Relaxed crystal structures

Ba4Cu (Cmce), relaxed in optB86b-vdW:
{"group": "Cmce", "cell": {"a": 8.921, "b": 15.377, "c": 7.349}, "sites": [["Ba", "8e", 0.25, 0.0847, 0.25], ["Ba", "8f", 0, 0.1662, 0.7459], ["Cu", "4a", 0, 0, 0]]}

Ba4Cu (R-3m), relaxed in optB86b-vdW:
{"group": "R-3m", "cell": {"a": 4.393, "c": 88.183}, "sites": [["Cu", "6c", 0, 0, 0.3333], ["Ba", "6c", 0, 0, 0.0233], ["Ba", "6c", 0, 0, 0.2677], ["Ba", "6c", 0, 0, 0.4394], ["Ba", "6c", 0, 0, 0.1465]]}

ZrTe2 (P-3m1), relaxed in optB86b-vdW:
{"group": "P-3m1", "cell": {"a": 3.929, "c": 6.674}, "sites": [["Zr", "1a", 0, 0, 0], ["Te", "2d", "1/3", "2/3", 0.2712]]}

Ta2Te3 (C2/m), relaxed in optB86b-vdW:
{"group": "C2/m", "cell": {"a": 14.72, "b": 3.481, "c": 12.186, "beta": 122.96}, "sites": [["Ta", "4i", 0.083, 0, 0.1452], ["Ta", "4i", 0.274, 0, 0.612], ["Te", "4i", 0.0674, 0, 0.3649], ["Te", "4i", 0.3096, 0, 0.2843], ["Te", "4i", 0.3965, 0, 0.0297]]}
